Crystal record: CuAu2Zn (P4/mmm)

CuAu2Zn was built from NiAu2Zn (P4/mmm; itself a constructed crystal) by replacing Ni by Cu.

Structure relaxed by r2SCAN in our DFT code. Relaxed separately: the hybrid HSE06 (our DFT code).

Computing times, on virtual CPUs of a shared AMD EPYC server
Method | k-points | One run
r2SCAN (our DFT code) | 9×9×9 | 25 s on 1 CPU
r2SCAN (our DFT code, second run) | 9×9×9 | 14 s on 1 CPU
rMS-RPBEl (VASP) | 9×9×9 | not given
HSE06 (our DFT code) | 7×7×7 | 42 s on 2 CPUs
One run is the wall time to compute the 4-atom cell from scratch, at fixed geometry with those k-points, plus any analysis of its bands, orbitals and charges, which differs between methods.

A machine-learned potential finds that this structure, once disturbed, distorts and gains at least 6 meV per atom. The plasma energy is the unscreened one, from the bands' slopes on the Fermi surface, which was sampled on a fine grid of its own, and not on the k-mesh. It is not the plasmon's energy, which is shifted by transitions between bands. Among metals that have been measured, Drude fits to optical data mostly come within 10% of such values for simple and noble metals. They are up to about 40% lower for transition metals and their compounds, and lower still for strongly correlated ones. The mean over directions is a root mean square. Spin-orbit coupling can matter with Au: in tests on metals with 5d elements, it lowered the plasma energy by 5% typically and 17% at most. The product ρλ of resistivity and mean free path follows from the Fermi surface alone, which was sampled on a fine grid of its own, and not on the k-mesh. It assumes one mean free path λ for all electrons, and gives neither ρ nor λ by itself. The smaller it is, the less resistivity a thin film's or wire's surfaces add. As a guide to real films it is rough: among metals that have been measured, fits to resistivity against thickness match it for some, and are larger for most, at times tenfold. The mean over directions is a harmonic one. Spin-orbit coupling can matter with Au: in tests on W and Pt, it raised ρλ by 10 to 25%. HSE06 tends to make a metal's bands too wide and its moments too large, so a GGA is often nearer to measurement.

Formation energy (eV/atom): r2SCAN gives −0.150, HSE06 gives −0.188
Volume per atom (Å³): r2SCAN gives 15.06, HSE06 gives 15.31
Drude plasma energy (mean over directions), in eV: r2SCAN gives 8.53
Resistivity times mean free path, ρλ (mean over directions), in 10⁻¹⁶ Ω m²: r2SCAN gives 8.4

It has no band gap in r2SCAN. It has none in HSE06 either.

At 0 K, PBEsol in our DFT code finds no imaginary vibration at the zone centre, though the machine-learned potential MACE-MPA-0 finds it unstable, with imaginary vibration in a supercell of 32 atoms (down to 31i cm⁻¹).

data_CuAu2Zn
_symmetry_space_group_name_H-M 'P4/mmm'
_symmetry_Int_Tables_number 123
_cell_length_a 4.111
_cell_length_b 4.111
_cell_length_c 3.565
_cell_angle_alpha 90
_cell_angle_beta 90
_cell_angle_gamma 90
loop_
_atom_site_label
_atom_site_fract_x
_atom_site_fract_y
_atom_site_fract_z
Cu1 0 0 0
Zn1 0.5 0.5 0
Au1 0 0.5 0.5